Relaxed point defects in Ta4GaC2 (Cmcm)

Each is one defect in a periodic cell, named by the atoms that it adds and removes. Nearby atoms may have rearranged, and its site needn't be the most stable one. Unless it was free, the lattice is the bulk crystal's, which may come from another functional.

One interstitial H atom (C20Ga10HTa40), relaxed in r2SCAN with the lattice free:
71
Lattice="8.1868 -5.2881 0 8.1868 5.2881 0 0 0 11.0951" pbc="T T T"
C 4.917 -1.441 0.666
C 8.194 -1.433 0.669
C 11.458 -1.433 0.669
C 6.548 3.847 0.666
C 9.826 3.845 0.665
Ta 6.564 -2.789 1.189
Ta 9.826 -2.815 1.165
Ta 4.901 2.499 1.189
Ta 8.185 2.494 1.192
Ta 11.467 2.494 1.192
Ga 8.187 -4.193 2.76
H 9.826 -1.753 2.76
Ta 1.639 -0.878 2.76
Ta 4.922 -0.875 2.76
Ta 14.729 -0.875 2.76
Ta 8.149 -0.825 2.76
Ta 11.503 -0.825 2.76
Ga 3.278 1.095 2.76
Ga 6.525 1.141 2.76
Ga 9.826 1.124 2.76
Ga 13.127 1.141 2.76
Ta 6.564 -2.789 4.331
Ta 4.901 2.499 4.331
Ta 8.185 2.494 4.328
Ta 11.467 2.494 4.328
Ta 9.826 -2.815 4.355
C 4.917 -1.441 4.855
C 8.194 -1.433 4.852
C 11.458 -1.433 4.852
C 6.548 3.847 4.855
C 9.826 3.845 4.855
Ta 8.187 -5.285 5.532
Ta 3.278 0.003 5.532
Ta 6.55 0.011 5.532
Ta 13.101 0.011 5.532
Ta 9.826 0.011 5.551
C 6.553 -3.834 6.216
C 9.826 -3.842 6.232
C 4.912 1.454 6.216
C 8.186 1.458 6.216
C 11.466 1.458 6.216
Ta 4.917 -2.482 6.743
Ta 8.189 -2.481 6.746
Ta 11.463 -2.481 6.746
Ta 6.548 2.806 6.743
Ta 9.826 2.81 6.745
Ga 3.282 -1.101 8.308
Ga 6.552 -1.096 8.308
Ga 9.826 -1.091 8.308
Ga 13.099 -1.096 8.308
Ta 1.639 0.869 8.308
Ta 4.913 0.882 8.308
Ta 8.187 0.885 8.308
Ta 11.464 0.885 8.308
Ta 14.738 0.882 8.308
Ga 8.183 4.187 8.308
Ta 4.917 -2.482 9.873
Ta 8.189 -2.481 9.869
Ta 11.463 -2.481 9.869
Ta 6.548 2.806 9.873
Ta 9.826 2.81 9.871
C 6.553 -3.834 10.4
C 9.826 -3.842 10.383
C 4.912 1.454 10.4
C 8.186 1.458 10.399
C 11.466 1.458 10.399
Ta 8.187 -5.285 11.084
Ta 3.278 0.003 11.084
Ta 6.55 0.011 11.083
Ta 9.826 0.011 11.064
Ta 13.101 0.011 11.083

One interstitial F atom (C20FGa10Ta40), relaxed in r2SCAN with the lattice free:
71
Lattice="8.1819 -5.2799 0.0021 8.1819 5.2799 -0.0021 0 -0.0044 11.2137" pbc="T T T"
Ta 3.252 -0.049 0.029
Ta 6.549 -0.049 0.029
Ta 9.845 -0.023 0.002
Ta 16.32 -0.023 0.002
Ta 13.083 0.091 0.435
C 4.901 -1.472 0.719
C 8.186 -1.47 0.715
C 11.455 -1.505 0.714
C 6.528 3.775 0.712
C 9.797 3.81 0.713
Ta 9.805 -2.826 1.241
Ta 4.901 2.408 1.247
Ta 8.179 2.454 1.239
Ta 6.524 -2.819 1.26
Ta 11.459 2.46 1.258
Ga 8.162 -4.179 2.841
Ta 1.601 -0.893 2.81
Ta 4.901 -0.871 2.813
Ta 8.2 -0.893 2.81
Ta 11.452 -0.903 2.817
Ta 14.713 -0.903 2.817
Ga 3.243 1.085 2.835
Ga 6.558 1.085 2.835
Ga 9.822 1.101 2.839
Ga 13.083 1.136 2.91
Ta 6.56 -2.75 4.4
Ta 9.814 -2.797 4.406
Ta 4.901 2.455 4.396
Ta 8.169 2.483 4.404
Ta 11.423 2.53 4.398
C 11.455 -1.455 4.937
C 4.901 -1.42 4.911
C 8.195 -1.426 4.929
C 6.528 3.825 4.935
C 9.788 3.854 4.927
Ta 13.083 0.015 5.495
Ta 8.168 -5.267 5.615
Ta 3.251 0.015 5.601
Ta 6.551 0.015 5.601
Ta 9.815 0.013 5.613
C 6.543 -3.791 6.267
C 9.799 -3.846 6.318
C 4.901 1.425 6.312
C 8.185 1.434 6.315
C 11.441 1.489 6.265
Ta 8.204 -2.454 6.833
Ta 11.445 -2.513 6.83
Ta 4.901 -2.442 6.8
Ta 6.538 2.767 6.828
Ta 9.78 2.826 6.831
Ga 13.083 -0.93 7.98
Ta 4.901 0.83 8.414
Ta 1.619 0.851 8.418
Ta 8.182 0.851 8.418
Ta 11.426 0.993 8.355
Ta 14.739 0.993 8.355
Ga 3.259 -1.157 8.457
Ga 6.542 -1.157 8.457
Ga 9.865 -1.105 8.463
Ga 8.118 4.175 8.461
F 13.083 -1.147 9.944
Ta 11.397 -2.602 10.03
Ta 4.901 -2.538 10.033
Ta 8.17 -2.511 10.038
Ta 6.587 2.677 10.028
Ta 9.814 2.769 10.036
C 6.516 -3.901 10.55
C 4.901 1.402 10.531
C 8.215 1.378 10.548
C 11.468 1.379 10.547
C 9.769 -3.902 10.551

One interstitial B atom (BC20Ga10Ta40), relaxed in r2SCAN with the lattice free:
71
Lattice="8.1839 -5.2691 -0.0733 8.184 5.2691 0.0733 0 0.1547 11.2147" pbc="T T T"
Ta 9.817 -0.085 0.005
Ta 13.101 -0.085 0.005
C 4.93 -1.527 0.593
C 8.194 -1.509 0.66
C 11.459 -1.53 0.673
C 9.803 3.742 0.666
C 6.539 3.76 0.734
Ta 6.555 -2.848 1.15
Ta 9.891 -2.959 1.189
Ta 8.178 2.421 1.223
Ta 11.459 2.401 1.192
Ta 4.842 2.31 1.262
B 3.275 0.612 1.673
Ta 1.711 -0.756 2.612
Ta 4.838 -0.756 2.612
Ta 8.152 -0.848 2.707
Ta 14.765 -0.848 2.707
Ta 11.459 -0.868 2.752
Ga 8.194 -4.08 2.871
Ga 9.821 1.135 2.862
Ga 13.096 1.135 2.862
Ga 6.54 1.189 2.944
Ga 3.275 1.355 3.386
Ta 6.507 -2.636 4.339
Ta 9.741 -2.522 4.445
Ta 8.227 2.634 4.412
Ta 11.459 2.62 4.384
Ta 4.993 2.747 4.518
C 4.886 -1.271 4.836
C 11.459 -1.253 4.92
C 8.104 -1.247 4.898
C 9.847 3.998 4.909
C 6.63 4.023 4.971
Ta 8.202 -5.125 5.522
Ta 6.532 0.144 5.595
Ta 9.806 0.166 5.618
Ta 13.111 0.166 5.618
Ta 3.275 0.119 5.713
C 6.552 -3.684 6.232
C 9.819 -3.654 6.253
C 4.914 1.615 6.326
C 8.181 1.585 6.305
C 11.459 1.582 6.293
Ta 4.904 -2.352 6.758
Ta 8.155 -2.336 6.804
Ta 11.459 -2.308 6.806
Ta 9.83 2.917 6.831
Ta 6.578 2.933 6.877
Ga 3.275 -1.003 8.33
Ga 6.527 -0.984 8.391
Ga 9.803 -0.98 8.395
Ga 13.115 -0.98 8.395
Ta 1.642 1.016 8.396
Ta 4.907 1.016 8.396
Ta 8.17 1.001 8.413
Ta 11.459 0.983 8.396
Ta 14.748 1.001 8.413
Ga 8.206 4.286 8.464
Ta 4.912 -2.409 9.913
Ta 11.459 -2.35 9.941
Ta 8.182 -2.362 9.965
Ta 6.552 2.907 10.038
Ta 9.822 2.86 9.986
C 9.82 -3.715 10.434
C 6.545 -3.73 10.463
C 8.189 1.539 10.536
C 11.459 1.512 10.516
C 4.914 1.554 10.507
Ta 3.275 0.032 10.974
Ta 6.55 0.081 11.111
Ta 8.184 5.35 11.184

One interstitial N atom (C20Ga10NTa40), relaxed in r2SCAN with the lattice free:
71
Lattice="8.1674 -5.3041 0 8.1674 5.3041 0 0 0 11.1751" pbc="T T T"
Ta 6.542 -0.009 0.007
Ta 8.164 5.295 0.007
Ta 3.269 0.016 0.101
C 4.911 -1.466 0.688
C 8.18 -1.451 0.683
C 9.794 3.838 0.688
C 6.525 3.853 0.683
C 11.437 -1.41 0.758
Ta 6.559 -2.808 1.207
Ta 9.819 -2.792 1.236
Ta 4.887 2.513 1.236
Ta 8.147 2.496 1.207
Ta 11.437 2.485 1.212
Ga 8.185 -4.2 2.788
Ta 1.627 -0.912 2.788
Ta 4.912 -0.912 2.788
Ta 8.168 -0.88 2.788
Ta 14.706 -0.88 2.788
Ta 11.437 -0.801 2.788
Ga 3.269 1.075 2.788
Ga 6.521 1.105 2.788
Ga 9.775 1.138 2.788
Ga 13.098 1.138 2.788
Ta 9.819 -2.792 4.34
Ta 4.887 2.513 4.341
Ta 6.559 -2.808 4.369
Ta 8.147 2.496 4.369
Ta 11.437 2.485 4.364
C 11.437 -1.41 4.819
C 4.911 -1.466 4.888
C 8.18 -1.451 4.894
C 9.794 3.838 4.888
C 6.525 3.853 4.894
Ta 3.269 0.016 5.476
Ta 6.542 -0.009 5.569
Ta 9.804 0.015 5.586
Ta 13.07 0.015 5.586
Ta 8.164 5.295 5.569
C 9.814 -3.893 6.227
C 4.892 1.411 6.227
C 6.552 -3.852 6.261
C 8.154 1.453 6.261
C 11.437 1.46 6.263
Ta 11.437 -2.437 6.734
Ta 4.924 -2.496 6.778
Ta 8.231 -2.519 6.777
Ta 6.475 2.785 6.777
Ta 9.782 2.808 6.778
Ga 3.269 -1.221 8.376
Ga 6.62 -1.194 8.376
Ga 9.773 -1.034 8.376
Ga 13.1 -1.034 8.376
Ta 1.61 0.76 8.376
Ta 4.929 0.76 8.376
Ta 8.135 0.942 8.376
Ta 11.437 0.931 8.376
Ta 14.739 0.942 8.376
N 3.269 1.782 8.376
Ga 8.086 4.11 8.376
Ta 4.924 -2.496 9.973
Ta 8.231 -2.519 9.974
Ta 11.437 -2.437 10.017
Ta 6.475 2.785 9.974
Ta 9.782 2.808 9.973
C 6.552 -3.852 10.49
C 9.814 -3.893 10.525
C 4.892 1.411 10.525
C 8.154 1.453 10.49
C 11.437 1.46 10.489
Ta 9.804 0.015 11.166
Ta 13.07 0.015 11.166

One interstitial He atom (C20Ga10HeTa40), relaxed in r2SCAN with the lattice free:
71
Lattice="8.1827 -5.2757 -0.0371 8.1827 5.2757 0.0371 0 0.0781 11.193" pbc="T T T"
Ta 6.579 -0.013 0.048
Ta 13.06 -0.013 0.048
C 4.91 -1.458 0.695
C 8.21 -1.44 0.659
C 11.428 -1.44 0.659
C 6.546 3.818 0.732
C 9.819 3.829 0.748
He 9.819 0.388 1.099
Ta 6.551 -2.807 1.186
Ta 9.819 -2.783 1.188
Ta 4.904 2.469 1.223
Ta 8.171 2.513 1.267
Ta 11.467 2.513 1.267
Ga 8.177 -4.151 2.782
Ta 1.637 -0.857 2.813
Ta 4.925 -0.869 2.794
Ta 8.196 -0.906 2.824
Ta 11.443 -0.906 2.824
Ta 14.713 -0.869 2.794
Ga 3.279 1.125 2.819
Ga 6.567 1.112 2.825
Ga 13.072 1.112 2.825
Ga 9.819 1.159 3.084
Ta 6.539 -2.779 4.372
Ta 9.819 -2.798 4.38
Ta 4.916 2.497 4.409
Ta 8.162 2.547 4.455
Ta 11.477 2.547 4.455
C 4.935 -1.402 4.911
C 8.186 -1.434 4.915
C 11.452 -1.434 4.915
C 6.521 3.874 4.948
C 9.819 3.876 4.966
Ta 3.285 0.024 5.621
Ta 6.546 0.023 5.607
Ta 9.819 0.027 5.643
Ta 13.093 0.023 5.607
Ta 8.17 5.299 5.658
C 6.523 -3.823 6.274
C 9.819 -3.825 6.273
C 4.933 1.453 6.311
C 8.191 1.476 6.317
C 11.448 1.476 6.317
Ta 4.909 -2.454 6.812
Ta 8.159 -2.494 6.784
Ta 11.479 -2.494 6.784
Ta 6.547 2.822 6.849
Ta 9.819 2.837 6.863
Ga 9.819 -1.12 8.24
Ga 3.281 -1.067 8.399
Ga 6.552 -1.079 8.366
Ga 13.087 -1.079 8.366
Ta 1.637 0.905 8.408
Ta 4.928 0.914 8.432
Ta 8.185 0.916 8.426
Ta 11.454 0.916 8.426
Ta 14.71 0.914 8.432
Ga 8.175 4.208 8.436
Ta 8.192 -2.441 9.927
Ta 11.447 -2.441 9.927
Ta 4.909 -2.434 9.974
Ta 6.547 2.842 10.011
Ta 9.819 2.863 10.041
C 6.533 -3.785 10.495
C 9.819 -3.78 10.475
C 4.923 1.491 10.532
C 8.198 1.5 10.552
C 11.441 1.5 10.552
Ta 9.819 -0.111 10.673
Ta 3.276 0.063 11.19
Ta 8.18 5.338 11.227
